Relaxed surfaces of HfMnAs (Pnma)

Miller indices refer to the conventional cell with roughly a = 6.6 Å, b = 3.7 Å, c = 7.7 Å. A slab's termination, or an adsorbate's site, needn't be the most stable one. Unless it was free, the lattice is the bulk crystal's, which may come from another functional.

A (210) slab with O added as an adsorbate (12 As, 12 Hf, 12 Mn and 1 O atoms), relaxed in RPBE with the first 18 atoms held:
37
Lattice="7.8179 0 0 0 9.9925 0 0 0 21.3349" pbc="T T F"
As 1.026 0.514 6.165
As 2.883 5.51 6.165
Hf 2.44 2.857 6.68
Hf 1.469 7.853 6.68
Mn 3.443 0.017 7.043
Mn 7.413 2.45 7.028
Mn 0.466 5.013 7.043
Mn 4.314 7.446 7.028
As 4.969 1.947 7.163
As 6.758 6.943 7.163
Hf 5.333 4.635 7.369
Hf 6.394 9.631 7.369
As 0.981 3.298 8.864
As 2.928 8.294 8.864
Hf 1.422 0.585 9.027
Hf 2.487 5.581 9.027
Mn 3.427 2.599 9.249
Mn 0.482 7.595 9.249
Mn 4.412 0.211 9.54
Mn 7.311 5.208 9.532
Hf 6.408 2.249 9.825
Hf 5.352 7.256 9.798
As 4.877 4.543 9.971
As 6.846 9.531 9.985
As 2.887 1.046 11.462
Hf 1.374 3.273 11.47
As 1.038 5.945 11.493
Hf 2.471 8.296 11.569
Mn 4.375 2.944 11.848
Mn 3.488 5.471 11.81
Mn 0.411 0.457 11.874
Mn 7.339 7.919 11.912
Hf 5.331 0.075 12.122
Hf 6.347 5.065 12.137
As 6.771 2.403 12.686
As 4.921 7.402 12.669
O 0.998 8.853 12.837

A (210) slab with CO added as an adsorbate (12 As, 1 C, 12 Hf, 12 Mn and 1 O atoms, net moment 1.8 μB), relaxed in RPBE with the first 18 atoms held:
38
Lattice="7.8179 0 0 0 9.9925 0 0 0 21.3349" pbc="T T F"
As 1.026 0.514 6.165
As 2.883 5.51 6.165
Hf 2.44 2.857 6.68
Hf 1.469 7.853 6.68
Mn 3.443 0.017 7.043
Mn 7.413 2.45 7.028
Mn 0.466 5.013 7.043
Mn 4.314 7.446 7.028
As 4.969 1.947 7.163
As 6.758 6.943 7.163
Hf 5.333 4.635 7.369
Hf 6.394 9.631 7.369
As 0.981 3.298 8.864
As 2.928 8.294 8.864
Hf 1.422 0.585 9.027
Hf 2.487 5.581 9.027
Mn 3.427 2.599 9.249
Mn 0.482 7.595 9.249
Mn 7.325 5.21 9.536
Mn 4.41 0.217 9.564
Hf 6.395 2.248 9.8
Hf 5.343 7.246 9.791
As 4.889 4.535 9.967
As 6.848 9.523 9.975
As 2.86 0.985 11.535
Hf 1.398 3.257 11.462
As 1.041 5.959 11.526
Hf 2.54 8.246 11.578
Mn 0.404 0.428 11.812
Mn 4.391 2.884 11.811
Mn 3.505 5.425 11.803
Mn 7.351 7.91 11.834
Hf 5.376 0.025 12.146
Hf 6.373 5.031 12.129
As 6.803 2.366 12.654
As 4.992 7.352 12.654
C 0.77 8.94 12.934
O 1.709 8.569 13.709

A (210) slab (12 As, 12 Hf and 12 Mn atoms), relaxed in RPBE with the first 18 atoms held:
36
Lattice="7.8179 0 0 0 9.9925 0 0 0 21.3349" pbc="T T F"
As 1.026 0.514 6.165
As 2.883 5.51 6.165
Hf 2.44 2.857 6.68
Hf 1.469 7.853 6.68
Mn 3.443 0.017 7.043
Mn 7.413 2.45 7.028
Mn 0.466 5.013 7.043
Mn 4.314 7.446 7.028
As 4.969 1.947 7.163
As 6.758 6.943 7.163
Hf 5.333 4.635 7.369
Hf 6.394 9.631 7.369
As 0.981 3.298 8.864
As 2.928 8.294 8.864
Hf 1.422 0.585 9.027
Hf 2.487 5.581 9.027
Mn 3.427 2.599 9.249
Mn 0.482 7.595 9.249
Mn 4.394 0.217 9.578
Mn 7.334 5.213 9.581
Hf 6.398 2.225 9.81
Hf 5.33 7.222 9.808
As 4.89 4.508 9.97
As 6.836 9.504 9.972
Hf 1.429 3.175 11.465
Hf 2.482 8.169 11.465
As 2.847 0.865 11.663
As 1.059 5.862 11.664
Mn 0.405 0.362 11.81
Mn 4.376 2.792 11.791
Mn 3.503 5.353 11.812
Mn 7.356 7.793 11.792
Hf 6.348 4.953 12.151
Hf 5.374 9.952 12.151
As 6.792 2.301 12.667
As 4.936 7.296 12.663

A (112) slab (20 As, 20 Hf and 20 Mn atoms, net moment 0.3 μB), relaxed in r2SCAN:
60
Lattice="7.554 0 0 3.622 10.1589 0 0 0 26.291" pbc="T T F"
As 6.278 4.291 7.347
As 1.818 1.833 7.477
Mn 7.835 6.119 7.609
Hf 3.83 3.525 8.007
Mn 4.96 9.567 8.032
Mn 4.023 0.612 8.159
Hf 9.866 8.607 8.216
Hf 6.717 1.659 8.348
As 7.167 8.34 8.431
As 2.548 5.871 8.536
Hf 5.109 6.564 8.56
Mn 8.595 3.881 8.798
Mn 6.178 4.272 9.931
As 4.684 2.241 10.118
As 3.618 9.986 10.162
Hf 2.04 1.621 10.295
Hf 8.068 6.531 10.473
Mn 3.252 7.547 10.599
Mn 5.801 8.75 10.629
Hf 8.511 9.735 10.768
Hf 3.356 4.574 10.945
As 5.431 6.349 11.211
Mn 6.831 1.934 11.338
As 8.308 3.915 11.284
As 2.854 0.196 12.5
Mn 4.332 2.186 12.532
As 9.362 7.903 12.599
Hf 3.853 9.713 12.851
Hf 6.255 4.484 13.011
Mn 9.032 5.505 13.114
Mn 3.956 6.702 13.177
Hf 6.732 7.722 13.28
Hf 1.581 2.493 13.44
As 3.625 4.304 13.692
As 6.511 1.852 13.791
Mn 8.655 10.021 13.759
Mn 2.534 0.113 14.953
As 4.679 8.291 15.007
As 7.556 5.857 15.08
Hf 9.631 7.633 15.346
Hf 4.476 2.471 15.523
Mn 7.186 3.457 15.662
Mn 2.181 4.659 15.692
Hf 4.919 5.675 15.818
Hf 7.325 0.427 15.996
As 1.815 2.22 16.129
As 8.303 9.965 16.173
Mn 6.809 7.935 16.36
Mn 4.392 8.325 17.493
Hf 7.878 5.643 17.731
As 2.885 6.335 17.755
Hf 2.648 0.389 17.943
As 5.82 3.866 17.86
Mn 5.342 1.436 18.132
Hf 3.121 3.599 18.075
Mn 8.027 2.64 18.259
Hf 9.157 8.681 18.284
Mn 5.152 6.087 18.682
As 7.547 0.215 18.814
As 6.709 7.915 18.944

A (210) slab (20 As, 20 Hf and 20 Mn atoms), relaxed in r2SCAN:
60
Lattice="7.8486 0 0 0 9.9048 0 0 0 26.1791" pbc="T T F"
As 1.008 0.42 7.369
As 2.917 5.372 7.369
Hf 2.472 2.75 7.902
Hf 1.453 7.702 7.902
Mn 0.466 4.874 8.03
Mn 3.459 9.827 8.031
Mn 7.422 2.348 8.17
Mn 4.351 7.301 8.17
As 4.98 1.848 8.507
As 6.793 6.801 8.508
Hf 5.297 4.511 8.651
Hf 6.476 9.464 8.651
As 1.027 3.246 10.045
As 2.897 8.198 10.045
Hf 1.312 0.529 10.183
Hf 2.612 5.481 10.184
Mn 3.468 2.638 10.509
Mn 0.456 7.59 10.509
Mn 4.442 0.159 10.662
Mn 7.331 5.112 10.662
Hf 6.454 2.234 11.028
Hf 5.319 7.186 11.028
As 4.948 4.501 11.303
As 6.825 9.453 11.303
As 2.869 1.03 12.416
As 1.056 5.982 12.416
Hf 1.324 3.285 12.696
Hf 2.6 8.238 12.696
Mn 0.466 0.49 13.049
Mn 3.458 5.443 13.049
Mn 4.39 2.845 13.13
Mn 7.382 7.797 13.13
Hf 5.249 0.05 13.483
Hf 6.524 5.002 13.483
As 6.793 2.305 13.763
As 4.98 7.258 13.763
As 2.9 3.786 14.876
As 1.024 8.739 14.876
Hf 2.53 1.101 15.151
Hf 1.394 6.054 15.151
Mn 0.518 3.175 15.517
Mn 3.406 8.128 15.517
Mn 7.392 0.697 15.67
Mn 4.381 5.649 15.67
Hf 5.236 2.806 15.995
Hf 6.537 7.758 15.996
As 4.951 0.089 16.134
As 6.822 5.041 16.134
Hf 2.552 3.776 17.528
Hf 1.373 8.728 17.528
As 1.056 1.487 17.672
As 2.868 6.439 17.672
Mn 3.498 0.986 18.009
Mn 0.426 5.939 18.009
Mn 7.383 3.413 18.149
Mn 4.39 8.365 18.148
Hf 6.396 0.585 18.277
Hf 5.377 5.537 18.277
As 4.931 2.915 18.81
As 6.841 7.868 18.81

A (101) slab (12 As, 12 Hf and 12 Mn atoms, net moment 3.1 μB), relaxed in r2SCAN:
36
Lattice="3.6987 0 0 0 10.2461 0 0 0 28.8442" pbc="T T F"
As 0.925 7.734 7.305
Hf 2.774 9.66 7.792
Hf 0.925 5.16 8.017
Mn 2.774 2.855 8.249
As 0.925 1.153 8.72
Mn 2.774 7.161 8.992
Mn 0.925 9.004 9.748
As 2.774 4.81 9.941
Mn 0.925 3.191 10.341
Hf 2.774 0.859 10.804
Hf 0.925 6.304 11.253
As 2.774 8.325 11.278
As 0.925 1.91 12.524
Hf 2.774 3.932 12.567
Hf 0.925 9.408 12.953
Mn 2.774 7.015 13.447
As 0.925 5.417 13.897
Mn 2.774 1.186 14.028
Mn 0.925 3.048 14.816
As 2.774 9.063 14.947
Mn 0.925 7.465 15.397
Hf 2.774 5.072 15.891
Hf 0.925 0.302 16.277
As 2.774 2.324 16.32
As 0.925 6.155 17.566
Hf 2.774 8.176 17.591
Hf 0.925 3.375 18.04
Mn 2.774 1.044 18.503
As 0.925 9.67 18.904
Mn 2.774 5.476 19.096
Mn 0.925 7.319 19.852
As 2.774 3.081 20.124
Mn 0.925 1.379 20.595
Hf 2.774 9.32 20.827
Hf 0.925 4.82 21.052
As 2.774 6.746 21.539

A (212) slab (20 As, 20 Hf and 20 Mn atoms, net moment 4.4 μB), relaxed in r2SCAN:
60
Lattice="9.9048 0 0 -4.38 9.2628 0 0 0 25.3731" pbc="T T F"
As -3.337 8.505 7.442
Hf 3.908 9.049 7.834
As 5.82 0.774 8.139
Mn 5.622 6.271 8.197
Mn 0.435 1.604 8.277
Hf 3.178 0.582 8.354
As 2.336 3.226 8.393
Mn 7.752 2.311 8.718
Mn -1.615 6.98 8.783
Hf 4.955 3.251 8.981
As 7.27 4.698 9.233
Hf 0.049 4.407 9.512
As 3.732 7.081 9.579
Hf 1.056 7.603 9.611
Mn 2.811 4.911 10.25
Hf -3.856 8.539 10.269
Mn 7.607 0.205 10.377
As -0.457 1.9 10.62
Mn 5.097 1.126 10.717
As -1.186 8.692 10.71
Mn 5.45 5.634 10.867
Hf 2.217 2.029 10.964
Hf 7.19 3.103 11.578
As 4.477 3.457 11.593
Hf -1.685 6.148 11.616
As 1.026 5.83 11.7
Mn 0.12 3.622 12.337
Hf 3.289 7.272 12.301
Mn 0.524 8.188 12.443
As 6.692 0.63 12.666
As 5.976 7.326 12.707
Mn -2.142 9.032 12.931
Mn 2.642 4.334 13.036
Hf 9.378 0.684 13.072
As 1.736 2.127 13.673
Hf 4.448 1.809 13.757
As -1.714 4.499 13.78
Hf 5.477 4.853 13.795
Hf 0.545 5.928 14.409
Mn 7.217 2.323 14.506
Mn -2.335 6.83 14.656
As -0.431 8.528 14.663
As 3.219 6.057 14.753
Mn 5.06 7.752 14.996
Mn -0.049 3.046 15.123
Hf 2.238 8.68 15.104
Hf 1.707 0.354 15.762
As 8.935 0.876 15.794
Hf 2.713 3.549 15.861
As 5.398 3.259 16.14
Hf -2.193 4.706 16.392
Mn 4.378 0.977 16.59
Mn 4.915 5.645 16.655
As 0.427 4.731 16.98
Hf -0.416 7.375 17.019
Mn 2.328 6.352 17.097
Mn 7.045 1.686 17.176
As -3.057 7.182 17.234
Hf 4.379 8.17 17.539
As 1.719 8.714 17.931

A (103) slab (20 As, 20 Hf and 20 Mn atoms, net moment 4.3 μB), relaxed in r2SCAN:
60
Lattice="3.6987 0 0 0 21.2614 0 0 0 26.4838" pbc="T T F"
As 2.774 0.927 7.555
Mn 2.774 16.073 7.675
As 2.774 18.502 7.893
Mn 0.925 6.932 8.088
Mn 2.774 4.858 8.353
Hf 2.774 9.123 8.369
Hf 0.925 20.429 8.481
Hf 0.925 2.568 8.61
Hf 2.774 12.854 8.597
As 0.925 14.809 8.657
As 0.925 10.95 8.848
Mn 0.925 17.347 9.16
As 2.774 6.954 9.972
Mn 2.774 0.786 10.106
As 2.774 3.281 10.492
Mn 0.925 13.082 10.622
Hf 2.774 15.46 10.656
Hf 2.774 18.925 10.693
Mn 2.774 11.054 10.819
Hf 0.925 5.206 10.936
Hf 0.925 8.755 10.898
As 0.925 20.853 11.232
Mn 0.925 2.089 11.651
As 0.925 17.165 11.688
As 2.774 13.177 12.307
Mn 2.774 6.903 12.509
As 2.774 9.426 12.815
Hf 2.774 0.23 13.157
Hf 2.774 3.762 13.239
Hf 0.925 11.378 13.245
Mn 0.925 19.211 13.153
Hf 0.925 14.91 13.327
Mn 2.774 17.19 13.331
As 0.925 5.714 13.669
Mn 0.925 8.237 13.975
As 0.925 1.963 14.177
Mn 2.774 13.051 14.833
As 2.774 19.236 14.795
As 2.774 15.548 15.251
Hf 2.774 9.934 15.547
Hf 2.774 6.385 15.586
Mn 0.925 4.086 15.665
Hf 0.925 17.477 15.79
Hf 0.925 20.941 15.828
Mn 2.774 2.058 15.862
As 0.925 11.859 15.992
Mn 0.925 14.354 16.378
As 0.925 8.186 16.511
Mn 2.774 19.054 17.324
As 2.774 4.19 17.636
As 2.774 0.331 17.827
Hf 0.925 2.286 17.886
Hf 2.774 12.572 17.873
Hf 2.774 15.973 18.003
Hf 0.925 6.017 18.115
Mn 0.925 10.282 18.131
Mn 2.774 8.208 18.396
As 0.925 17.899 18.591
Mn 0.925 20.329 18.809
As 0.925 14.213 18.929

A (302) slab (24 As, 24 Hf and 24 Mn atoms, net moment 2.1 μB), relaxed in r2SCAN:
72
Lattice="3.6987 0 0 0 26.9803 0 0 0 26.6631" pbc="T T F"
Mn 2.774 0.253 7.376
As 0.925 5.253 7.378
Hf 0.925 2.602 7.63
As 0.925 25.481 7.555
Mn 0.925 23.112 8.149
Hf 2.774 7.056 8.208
Mn 2.774 4.382 8.939
Hf 0.925 19.919 9.244
Mn 2.774 10.388 9.274
As 2.774 21.955 9.325
As 0.925 8.602 9.43
As 0.925 15.406 9.391
As 2.774 1.888 9.453
Hf 0.925 12.716 9.533
Hf 2.774 24.858 9.536
Mn 0.925 0.222 9.561
Hf 2.774 17.38 9.936
Mn 0.925 6.045 10.011
Mn 2.774 14.473 10.878
Hf 0.925 3.107 11.022
As 2.774 11.966 11.344
Mn 2.774 20.269 11.315
Hf 0.925 22.727 11.28
As 2.774 5.093 11.391
Hf 2.774 7.912 11.418
Mn 0.925 10.303 11.39
As 0.925 18.576 11.544
As 0.925 25.52 11.461
Hf 2.774 0.543 11.913
Mn 0.925 16.105 11.993
Mn 2.774 24.505 12.767
Hf 0.925 13.175 12.919
Hf 0.925 5.854 13.231
As 2.774 21.998 13.17
Mn 2.774 3.421 13.309
As 0.925 8.626 13.3
As 2.774 15.139 13.363
Hf 2.774 17.911 13.433
Mn 0.925 20.343 13.355
As 0.925 1.767 13.493
Hf 2.774 10.589 13.744
Mn 0.925 26.24 13.896
Mn 2.774 7.659 14.67
Hf 0.925 23.221 14.75
As 2.774 5.189 15.119
Hf 0.925 15.852 15.245
As 2.774 25.225 15.202
Mn 0.925 3.495 15.348
As 0.925 11.798 15.319
Mn 2.774 13.461 15.273
As 0.925 18.671 15.272
Hf 2.774 1.037 15.384
Hf 2.774 20.657 15.641
Mn 0.925 9.292 15.785
Hf 0.925 6.384 16.728
Mn 2.774 17.72 16.652
Hf 2.774 11.048 17.13
Mn 2.774 23.542 17.102
Hf 0.925 25.886 17.127
As 2.774 15.162 17.233
As 0.925 21.876 17.21
As 0.925 1.809 17.338
As 2.774 8.358 17.272
Hf 2.774 3.845 17.419
Mn 0.925 13.376 17.389
Mn 0.925 19.382 17.724
Mn 2.774 0.653 18.514
Hf 0.925 16.708 18.455
Hf 2.774 21.162 19.034
As 2.774 25.264 19.108
As 2.774 18.512 19.286
Mn 0.925 23.511 19.287

A (013) slab (20 As, 20 Hf and 20 Mn atoms), relaxed in r2SCAN:
60
Lattice="6.5866 0 0 0 13.5914 0 0 0 24.5727" pbc="T T F"
As 1.611 1.657 7.562
As 1.683 8.452 7.562
Hf 0.267 6.135 7.724
Hf 3.026 12.931 7.724
Mn 2.348 4.037 7.866
Mn 0.945 10.832 7.866
Mn 4.232 1.902 8.06
Mn 5.648 8.698 8.059
As 4.856 4.395 8.152
As 5.024 11.191 8.152
Hf 3.539 6.738 8.587
Hf 6.341 13.534 8.587
Hf 0.236 3.038 9.542
Hf 3.057 9.833 9.542
As 1.58 5.44 9.91
As 1.713 12.236 9.91
Mn 2.396 1.065 9.965
Mn 0.898 7.861 9.965
Mn 5.68 5.775 10.329
Mn 4.2 12.571 10.329
As 4.893 1.37 10.468
As 4.987 8.166 10.468
Hf 3.576 3.766 10.641
Hf 6.304 10.562 10.641
Hf 0.236 0.013 11.811
Hf 3.058 6.808 11.811
As 1.56 2.424 11.925
As 1.734 9.219 11.925
Mn 0.899 4.785 12.17
Mn 2.395 11.581 12.17
Mn 5.688 2.767 12.403
Mn 4.192 9.562 12.403
As 5.027 5.128 12.648
As 4.853 11.924 12.648
Hf 3.529 0.744 12.762
Hf 6.351 7.539 12.762
Hf 3.01 3.786 13.932
Hf 0.283 10.581 13.932
As 1.694 6.182 14.104
As 1.599 12.978 14.105
Mn 0.907 1.777 14.244
Mn 2.387 8.573 14.244
Mn 4.191 6.487 14.607
Mn 5.689 13.283 14.608
As 5.006 2.112 14.663
As 4.873 8.907 14.663
Hf 6.35 4.514 15.031
Hf 3.53 11.31 15.031
Hf 3.047 0.814 15.986
Hf 0.246 7.609 15.986
As 1.73 3.157 16.421
As 1.563 9.953 16.42
Mn 2.355 5.65 16.513
Mn 0.939 12.445 16.514
Mn 4.239 3.515 16.707
Mn 5.642 10.311 16.706
Hf 6.319 1.417 16.848
Hf 3.561 8.212 16.848
As 4.976 5.895 17.011
As 4.904 12.691 17.011

A (102) slab (16 As, 16 Hf and 16 Mn atoms, net moment 0.9 μB), relaxed in r2SCAN with the first 19 atoms held:
48
Lattice="3.6987 0 0 0 15.334 0 0 0 28.0765" pbc="T T F"
Hf 2.774 10.137 11.691
Mn 2.774 1.479 12.1
Hf 2.774 13.611 12.294
As 2.774 3.895 12.873
As 0.925 11.689 12.949
As 2.774 7.662 12.984
As 0.925 0.123 13.06
Hf 0.925 5.74 13.64
Mn 0.925 2.539 13.834
Hf 0.925 9.215 14.243
Mn 2.774 11.49 14.599
Mn 0.925 13.52 14.706
Hf 2.774 0.461 15.062
Mn 2.774 7.137 15.471
Hf 2.774 3.935 15.665
As 2.774 9.553 16.245
As 0.925 2.014 16.321
As 0.925 5.781 16.432
As 2.774 13.32 16.356
Hf 0.925 13.158 7.622
Mn 2.774 0.074 7.683
Mn 0.925 2.205 7.695
Hf 2.774 4.324 8.406
Mn 2.774 11.211 8.623
As 0.925 6.024 9.205
Hf 2.774 7.927 9.234
As 2.774 13.568 9.54
As 2.774 1.936 9.607
As 0.925 9.825 9.612
Hf 0.925 0.059 10.283
Mn 0.925 12.202 10.476
Hf 0.925 3.543 10.856
Mn 2.774 5.814 11.154
Mn 0.925 7.824 11.304
Hf 0.925 11.4 17.038
Mn 0.925 8.22 17.159
Hf 0.925 14.853 17.629
Mn 2.774 1.861 17.973
Mn 0.925 3.85 18.069
Hf 2.774 6.14 18.446
Mn 2.774 12.76 18.815
Hf 2.774 9.573 19.012
As 0.925 7.683 19.652
As 2.774 15.252 19.699
As 2.774 3.853 19.844
As 0.925 11.411 19.873
Hf 0.925 1.875 20.011
Mn 0.925 13.807 20.454

A (201) slab (16 As, 16 Hf and 16 Mn atoms, net moment 1 μB), relaxed in r2SCAN:
48
Lattice="3.6987 0 0 0 17.0231 0 0 0 26.201" pbc="T T F"
As 0.925 2.075 7.379
Mn 2.774 3.844 7.379
Mn 0.925 16.669 7.685
Hf 0.925 6.157 7.929
As 0.925 8.843 8.042
Hf 0.925 13.364 8.405
As 2.774 15.379 8.715
Hf 2.774 10.748 8.805
Hf 2.774 1.219 9.269
Mn 2.774 7.749 9.425
Mn 0.925 3.541 9.568
As 2.774 5.201 9.645
As 0.925 11.762 10.531
Mn 2.774 13.474 10.496
Mn 0.925 9.259 10.686
Hf 0.925 15.917 10.751
As 0.925 1.642 11.26
Hf 0.925 6.218 11.348
Hf 2.774 3.577 11.941
As 2.774 8.148 11.938
Hf 2.774 10.899 12.338
Mn 2.774 0.481 12.438
Mn 0.925 13.303 12.539
As 2.774 14.966 12.546
As 0.925 4.606 13.655
Mn 2.774 6.268 13.662
Mn 0.925 2.068 13.763
Hf 0.925 8.673 13.863
As 0.925 11.424 14.263
Hf 0.925 15.995 14.26
As 2.774 0.906 14.941
Hf 2.774 13.354 14.853
Hf 2.774 3.655 15.45
Mn 2.774 10.313 15.515
Mn 0.925 6.097 15.705
As 2.774 7.809 15.67
As 0.925 14.371 16.556
Mn 2.774 16.031 16.633
Mn 0.925 11.823 16.776
Hf 0.925 1.329 16.932
Hf 0.925 8.823 17.396
As 0.925 4.192 17.486
Hf 2.774 6.208 17.796
As 2.774 10.728 18.159
Hf 2.774 13.415 18.272
Mn 2.774 2.902 18.516
As 2.774 0.474 18.822
Mn 0.925 15.728 18.822

A (010) slab (12 As, 12 Hf and 12 Mn atoms), relaxed in r2SCAN:
36
Lattice="6.5866 0 0 0 7.8486 0 0 0 24.2468" pbc="T T F"
Mn 0.891 4.226 7.229
Mn 4.184 7.547 7.229
As 5.002 4.984 7.373
As 1.709 6.789 7.373
Hf 0.341 1.29 7.616
Hf 3.633 2.634 7.616
Mn 2.399 0.496 9.339
Mn 5.692 3.428 9.34
Hf 3.046 5.277 9.289
Hf 6.339 6.495 9.289
As 4.884 1.018 9.37
As 1.59 2.906 9.37
Hf 0.251 1.348 11.218
Hf 3.544 2.576 11.218
Mn 0.912 4.409 11.202
As 5.014 4.97 11.174
As 1.721 6.803 11.174
Mn 4.205 7.364 11.202
Mn 2.381 0.485 13.045
Mn 5.674 3.439 13.045
Hf 3.042 5.273 13.029
Hf 6.335 6.5 13.029
As 4.866 1.046 13.073
As 1.572 2.878 13.073
Mn 0.895 4.421 14.907
As 4.996 4.942 14.876
As 1.703 6.83 14.877
Mn 4.188 7.352 14.907
Hf 0.247 1.353 14.958
Hf 3.541 2.571 14.958
Hf 2.953 5.214 16.631
Hf 6.246 6.559 16.631
As 4.878 1.06 16.874
As 1.584 2.865 16.874
Mn 2.402 0.302 17.018
Mn 5.696 3.623 17.018

A (311) slab (24 As, 24 Hf and 24 Mn atoms, net moment 0.7 μB), relaxed in r2SCAN:
72
Lattice="8.6765 0 0 3.9462 12.0055 0 0 0 25.8787" pbc="T T F"
Hf 7.919 11.181 7.763
Mn 5.027 1.887 7.872
As 5.762 9.534 7.929
As 10.127 9.491 7.939
Mn 7.92 8.234 8.144
Hf 5.251 6.919 8.151
As 10.019 4.15 8.416
As 5.786 4.261 8.419
Mn 7.915 5.552 8.431
Mn 10.649 11.867 8.66
Hf 10.589 6.918 8.77
Hf 7.81 2.633 9.266
Hf 2.45 1.82 9.368
Mn 3.571 4.601 9.599
Hf 3.622 9.537 9.749
As 0.263 0.235 9.76
As 4.63 0.319 10.014
Mn 6.375 10.968 9.966
Mn 6.254 8.275 10.335
As 8.436 7.038 10.424
As 4.063 6.944 10.483
Hf 9.074 9.712 10.545
Mn 5.193 2.661 10.574
Hf 6.259 5.371 11.023
Hf 9.481 4.644 11.147
Mn 10.61 7.435 11.622
Hf 6.808 0.344 11.681
As 2.995 3.085 11.708
Mn 0.834 1.732 11.783
As 7.361 3.021 11.874
Mn 4.707 11.054 12.13
As 6.88 9.823 12.204
As 11.221 9.753 12.294
Hf 3.523 0.487 12.414
Mn 3.56 5.405 12.416
Hf 4.718 8.184 12.822
Hf 7.904 7.435 13.056
Hf 5.153 3.126 13.464
Mn 9.063 10.215 13.463
As 10.078 5.867 13.584
Mn 7.916 4.565 13.748
As 5.743 5.796 13.675
As 1.316 0.592 14.005
Mn 7.842 1.882 14.095
As 5.681 0.529 14.171
Hf 1.869 3.27 14.198
Mn 10.689 8.184 14.257
Hf 11.818 10.975 14.732
Hf 6.363 10.248 14.855
Mn 3.483 0.953 15.305
Hf 3.548 5.907 15.334
As 8.56 8.675 15.396
Mn 6.368 7.344 15.543
As 4.187 8.581 15.455
As 4.046 3.295 15.864
Mn 6.248 4.651 15.912
As 8.414 3.378 16.118
Hf 9.001 6.082 16.13
Mn 9.051 11.018 16.279
Hf 6.226 1.793 16.511
Hf 0.866 0.981 16.613
Hf 10.71 8.701 17.108
Mn 1.973 3.752 17.219
Mn 4.708 10.067 17.448
As 6.837 11.358 17.46
As 11.28 11.469 17.463
Mn 4.702 7.385 17.734
Hf 7.372 8.701 17.727
As 2.495 6.128 17.94
As 6.861 6.085 17.949
Mn 3.65 1.727 18.007
Hf 4.704 4.438 18.116

A (211) slab (20 As, 20 Hf and 20 Mn atoms, net moment 0.4 μB), relaxed in r2SCAN:
60
Lattice="8.6765 0 0 -3.1535 9.3894 0 0 0 26.3439" pbc="T T F"
Mn 6.604 1.203 7.634
As 1.341 5.621 8.003
As 5.715 5.533 8.106
As 0.262 1.539 8.218
Mn -0.831 6.888 8.305
Hf 5.182 8.233 8.308
As 4.348 1.413 8.422
Hf 2.335 3.195 8.581
Hf -0.811 3.942 8.591
Mn 2.228 0.163 8.661
Hf 1.932 8.202 8.878
Mn 3.53 5.755 9.331
Mn 5.175 3.503 9.691
Hf 6.793 1.129 10.427
As -0.262 7.938 10.53
As 4.038 7.812 10.645
Mn 0.837 2.432 10.762
Hf 0.801 5.462 10.784
Hf 6.244 6.174 10.835
Mn -2.471 9.122 10.763
As 3.022 3.853 11.046
Hf 3.55 1.164 11.137
As 7.338 3.706 11.175
Mn 1.906 8.107 11.795
Mn 3.573 5.945 12.252
As 1.356 0.95 12.814
Hf 5.152 3.471 12.813
As 5.698 0.813 12.941
Mn 7.861 2.116 13.056
Hf -0.783 7.826 13.179
Hf 4.729 8.568 13.165
Mn -0.761 4.889 13.288
As 1.401 6.192 13.403
Hf 1.948 3.534 13.531
As 5.744 6.055 13.529
Mn 3.527 1.06 14.092
Mn 2.04 8.287 14.549
As -0.238 3.299 15.169
Hf 3.549 5.841 15.206
As 4.078 3.152 15.298
Hf 0.855 0.831 15.508
Hf 6.299 1.543 15.56
Mn 6.263 4.573 15.582
Mn -2.259 7.272 15.581
As -0.092 8.582 15.698
As 4.208 8.456 15.814
Hf 0.307 5.876 15.917
Mn 1.925 3.502 16.653
Mn 3.569 1.25 17.013
Hf 2.014 8.193 17.466
Mn 4.872 6.842 17.683
Hf -0.766 3.063 17.753
Hf 4.764 3.81 17.763
As 2.752 5.592 17.922
Mn 7.93 0.117 18.039
Hf -1.236 8.162 18.036
As 6.838 5.466 18.126
As 1.385 1.472 18.238
As 5.758 1.384 18.341
Mn 0.495 5.802 18.71
